Relaxed structures: Fm-3m PrH2(110) on Fm-3m TaN(100)

4 cells of PrH2(110) on 9 of TaN(100), with [1-12] along [01-3]; the film is strained by +2.9% and −3.0% in the plane and +0.0% along its normal. The learned potential PET-MAD placed the film on the substrate, for up to three pairs of terminations. DFT then relaxed up to 6 Å on each side of the interface, with the rest of the substrate held and the rest of the film rigid, and the same atoms of each slab alone.

The interface (48 H, 54 N, 24 Pr and 54 Ta atoms), relaxed in r2SCAN+rVV10:
180
Lattice="3.1032 6.2063 0 -12.4126 3.1032 0 0 0 38.4" pbc="T T F"
N -9.587 3.003 7.282
N -6.484 3.003 7.282
N -3.381 3.003 7.282
N -0.277 3.003 7.282
N -9.587 6.106 7.282
N -6.484 6.106 7.282
N -3.381 6.106 7.282
N -0.277 6.106 7.282
N 2.826 6.106 7.282
Ta -4.934 1.448 7.643
Ta -1.831 1.448 7.643
Ta -11.14 4.551 7.643
Ta -8.037 4.551 7.643
Ta -4.934 4.551 7.643
Ta -1.831 4.551 7.643
Ta 1.272 4.551 7.643
Ta -8.037 7.654 7.643
Ta -4.934 7.654 7.643
Ta -9.547 3.025 9.569
Ta -6.444 3.025 9.569
Ta -3.341 3.025 9.569
Ta -0.238 3.025 9.569
Ta -9.547 6.128 9.569
Ta -6.444 6.128 9.569
Ta -3.341 6.128 9.569
Ta -0.238 6.128 9.569
Ta 2.865 6.128 9.569
N -4.892 1.476 9.82
N -1.789 1.476 9.82
N -11.098 4.58 9.82
N -7.995 4.58 9.82
N -4.892 4.579 9.82
N -1.789 4.579 9.82
N 1.314 4.579 9.82
N -7.995 7.683 9.82
N -4.892 7.683 9.82
N -9.61 3.011 11.823
N -6.507 3.011 11.823
N -3.404 3.011 11.823
N -0.301 3.011 11.823
N -9.61 6.114 11.823
N -6.507 6.114 11.823
N -3.404 6.114 11.823
N -0.301 6.114 11.823
N 2.802 6.114 11.823
Ta -4.947 1.462 12.034
Ta -1.844 1.462 12.034
Ta -11.154 4.565 12.034
Ta -8.05 4.565 12.034
Ta -4.947 4.565 12.034
Ta -1.844 4.565 12.034
Ta 1.259 4.565 12.034
Ta -8.05 7.668 12.034
Ta -4.947 7.668 12.034
Ta -0.044 0.134 14.011
Ta -9.32 3.246 14
Ta -6.232 3.257 14
Ta -3.147 3.262 14.008
Ta -0.046 3.254 14.004
Ta -9.325 6.349 14.008
Ta -0.037 6.348 14.007
Ta -6.229 6.354 14.003
Ta -3.138 6.356 14.003
N -4.702 1.694 14.305
N -1.603 1.692 14.27
N -10.897 4.793 14.264
N -7.783 4.805 14.315
N -4.694 4.799 14.328
N -1.605 4.799 14.305
N 1.505 4.78 14.297
N -7.778 7.902 14.294
N -4.677 7.898 14.313
N -0.146 0.043 16.211
N -0.172 3.134 16.237
N -6.271 3.195 16.29
N -3.214 3.171 16.279
N -9.338 3.269 16.271
N -0.149 6.24 16.252
N -9.426 6.305 16.299
N -6.258 6.346 16.258
N -3.169 6.255 16.312
Ta -4.75 1.597 16.541
Ta -1.717 1.555 16.479
Ta -1.637 4.678 16.549
Ta 1.392 4.702 16.529
Ta -11.03 4.759 16.461
Ta -4.713 7.825 16.532
Ta -7.868 7.857 16.488
Ta -4.761 4.738 16.577
Ta -7.785 4.793 16.553
Ta -9.533 3.022 18.386
Ta -0.001 0.279 18.454
Ta -6.327 3.104 18.546
Ta -3.149 3.153 18.539
Ta 0.097 3.246 18.521
Ta -9.268 6.23 18.524
Ta -0.022 6.45 18.523
N -1.517 1.767 18.636
Ta -6.357 6.266 18.581
Ta -3.269 6.4 18.568
N -10.803 4.768 18.686
N -1.595 4.803 18.689
N 1.607 4.849 18.687
N -4.748 1.655 18.769
N -7.906 4.601 18.779
N -4.758 4.717 18.773
N -7.911 7.841 18.817
N -4.857 7.858 18.806
H 0.074 0.668 20.284
H -6.445 2.931 20.514
H -3.036 3.129 20.541
H 0.314 3.366 20.517
H 0.193 6.472 20.515
H -6.457 6.15 20.553
H -3.291 6.285 20.589
Pr -8.544 3.792 21.099
Pr -1.409 4.84 21.126
Pr 2.245 5.112 21.088
Pr -4.904 4.504 21.181
H -10.905 2.774 21.979
H -0.711 0.668 22.804
H -4.887 2.818 22.829
H -5.591 8.324 22.839
Pr -2.805 1.727 22.891
Pr 1.021 2.355 22.866
H -1.107 3.353 22.883
H -1.398 6.332 22.892
Pr -7.368 6.667 22.895
H -9.125 4.858 23.031
H -5.211 5.791 23.048
Pr -3.471 7.356 22.98
H -9.662 7.191 23.094
H -2.931 3.111 24.818
H 0.922 3.812 24.78
Pr -5.062 4.191 24.843
H -11.176 4.262 24.841
Pr -1.227 4.868 24.811
H -7.259 5.188 24.808
H -3.361 5.941 24.842
H 0.438 6.647 24.843
H -6.758 2.45 24.891
Pr -8.922 3.405 24.91
Pr 2.562 5.626 24.893
H -7.593 7.885 24.87
H -0.593 0.823 26.8
Pr -2.775 1.807 26.795
Pr 1.104 2.583 26.795
H -4.965 2.789 26.799
H -1.086 3.565 26.799
H -9.127 4.702 26.8
H -5.248 5.478 26.8
H -1.369 6.254 26.8
Pr -7.43 6.462 26.795
Pr -3.551 7.238 26.795
H -9.62 7.444 26.799
H -5.741 8.22 26.799
H -6.805 2.396 28.817
H -2.926 3.171 28.817
Pr -8.984 3.358 28.84
H 0.953 3.947 28.817
Pr -5.105 4.133 28.84
H -11.169 4.321 28.813
Pr -1.226 4.909 28.84
H -7.29 5.097 28.813
Pr 2.653 5.685 28.84
H -3.411 5.873 28.813
H 0.467 6.648 28.813
H -7.581 7.826 28.817
Pr -2.772 1.811 30.639
Pr 1.107 2.587 30.639
Pr -7.427 6.466 30.639
Pr -3.548 7.241 30.639
H -0.581 0.904 30.876
H -4.967 2.705 30.868
H -1.088 3.481 30.868
H -9.114 4.783 30.876
H -5.235 5.559 30.876
H -1.356 6.335 30.876
H -9.622 7.36 30.868
H -5.743 8.135 30.868

The slab of Fm-3m TaN(100) alone (54 N and 54 Ta atoms), relaxed in r2SCAN+rVV10:
108
Lattice="3.1032 6.2063 0 -12.4126 3.1032 0 0 0 25.6" pbc="T T F"
N -9.587 3.003 7.038
N -6.484 3.003 7.038
N -3.381 3.003 7.038
N -0.277 3.003 7.038
N -9.587 6.106 7.038
N -6.484 6.106 7.038
N -3.381 6.106 7.038
N -0.277 6.106 7.038
N 2.826 6.106 7.038
Ta -4.934 1.448 7.399
Ta -1.831 1.448 7.399
Ta -11.14 4.551 7.399
Ta -8.037 4.551 7.399
Ta -4.934 4.551 7.399
Ta -1.831 4.551 7.399
Ta 1.272 4.551 7.399
Ta -8.037 7.654 7.399
Ta -4.934 7.654 7.399
Ta -9.547 3.025 9.324
Ta -6.444 3.025 9.324
Ta -3.341 3.025 9.324
Ta -0.238 3.025 9.324
Ta -9.547 6.128 9.324
Ta -6.444 6.128 9.324
Ta -3.341 6.128 9.324
Ta -0.238 6.128 9.324
Ta 2.865 6.128 9.324
N -4.892 1.476 9.576
N -1.789 1.476 9.576
N -11.098 4.58 9.576
N -7.995 4.58 9.576
N -4.892 4.579 9.576
N -1.789 4.579 9.576
N 1.314 4.579 9.576
N -7.995 7.683 9.576
N -4.892 7.683 9.576
N -9.61 3.011 11.579
N -6.507 3.011 11.579
N -3.404 3.011 11.579
N -0.301 3.011 11.579
N -9.61 6.114 11.579
N -6.507 6.114 11.579
N -3.404 6.114 11.579
N -0.301 6.114 11.579
N 2.802 6.114 11.579
Ta -4.947 1.462 11.79
Ta -1.844 1.462 11.79
Ta -11.154 4.565 11.79
Ta -8.05 4.565 11.79
Ta -4.947 4.565 11.79
Ta -1.844 4.565 11.79
Ta 1.259 4.565 11.79
Ta -8.05 7.668 11.79
Ta -4.947 7.668 11.79
Ta -0.007 0.127 13.756
Ta -9.317 3.234 13.754
Ta -6.212 3.232 13.756
Ta -3.11 3.231 13.755
Ta -0.007 3.233 13.755
Ta -9.315 6.336 13.755
Ta -6.213 6.333 13.755
Ta -3.111 6.337 13.756
Ta -0.005 6.336 13.754
N -4.666 1.675 14.048
N -1.564 1.677 14.048
N -10.874 4.782 14.047
N -7.769 4.779 14.047
N -4.667 4.78 14.049
N -1.565 4.782 14.046
N 1.54 4.778 14.048
N -7.77 7.884 14.048
N -4.669 7.885 14.046
N -0.092 0.053 16.033
N -9.411 3.165 16.029
N -6.296 3.155 16.03
N -3.194 3.161 16.03
N -0.104 3.159 16.03
N -9.395 6.265 16.031
N -6.3 6.257 16.029
N -3.204 6.268 16.031
N -0.089 6.26 16.027
Ta -4.746 1.605 16.246
Ta -1.647 1.607 16.247
Ta -10.954 4.721 16.246
Ta -7.854 4.706 16.246
Ta -4.748 4.711 16.247
Ta -1.644 4.72 16.245
Ta 1.452 4.706 16.246
Ta -7.844 7.816 16.248
Ta -4.755 7.821 16.245
Ta -0.043 0.098 18.178
Ta -9.354 3.199 18.178
Ta -6.238 3.21 18.178
Ta -3.151 3.202 18.177
Ta -0.037 3.197 18.179
Ta -9.348 6.315 18.178
Ta -6.25 6.303 18.177
Ta -3.145 6.302 18.178
Ta -0.035 6.312 18.178
N -4.701 1.645 18.567
N -1.594 1.655 18.566
N -10.903 4.754 18.565
N -7.805 4.75 18.561
N -4.697 4.758 18.573
N -1.594 4.753 18.557
N 1.505 4.753 18.567
N -7.8 7.856 18.571
N -4.697 7.861 18.557

The strained slab of Fm-3m PrH2(110) alone (48 H and 24 Pr atoms), relaxed in r2SCAN+rVV10:
72
Lattice="3.1032 6.2063 0 -12.4126 3.1032 0 0 0 24" pbc="T T F"
H -7.015 2.398 7.087
H -3.136 3.174 7.087
H 0.743 3.95 7.087
H -11.387 4.188 7.087
H -7.508 4.964 7.087
H -3.629 5.74 7.087
H 0.25 6.516 7.087
H -7.791 7.828 7.087
Pr -9.201 3.293 7.295
Pr -5.322 4.069 7.295
Pr -1.443 4.845 7.294
Pr 2.436 5.621 7.295
Pr -2.995 1.742 9.035
Pr 0.884 2.517 9.035
Pr -7.65 6.396 9.035
Pr -3.771 7.172 9.035
H -0.823 0.798 9.07
H -5.167 2.685 9.07
H -1.288 3.461 9.07
H -9.356 4.677 9.07
H -5.477 5.453 9.07
H -1.598 6.229 9.07
H -9.822 7.34 9.07
H -5.943 8.116 9.07
H -7.02 2.32 11.053
H -3.141 3.096 11.053
Pr -9.201 3.293 11.056
H 0.738 3.872 11.053
Pr -5.322 4.069 11.056
H -11.382 4.266 11.053
Pr -1.443 4.844 11.056
H -7.503 5.042 11.053
Pr 2.436 5.62 11.056
H -3.624 5.818 11.053
H 0.255 6.594 11.053
H -7.796 7.751 11.053
H -0.811 0.758 13.008
Pr -2.993 1.742 13.004
Pr 0.886 2.517 13.004
H -5.183 2.723 13.008
H -1.304 3.499 13.008
H -9.344 4.636 13.008
H -5.465 5.412 13.008
H -1.586 6.188 13.008
Pr -7.648 6.396 13.004
Pr -3.769 7.172 13.004
H -9.838 7.378 13.008
H -5.959 8.154 13.008
H -7.023 2.33 15.025
H -3.144 3.106 15.025
Pr -9.202 3.292 15.048
H 0.735 3.881 15.025
Pr -5.323 4.068 15.048
H -11.387 4.255 15.022
Pr -1.444 4.844 15.048
H -7.508 5.031 15.022
Pr 2.435 5.619 15.048
H -3.629 5.807 15.022
H 0.25 6.583 15.022
H -7.799 7.76 15.025
Pr -2.99 1.745 16.848
Pr 0.889 2.521 16.848
Pr -7.644 6.4 16.848
Pr -3.766 7.176 16.848
H -0.798 0.839 17.084
H -5.185 2.639 17.076
H -1.306 3.415 17.076
H -9.332 4.718 17.084
H -5.453 5.494 17.084
H -1.574 6.269 17.084
H -9.84 7.294 17.076
H -5.961 8.07 17.076
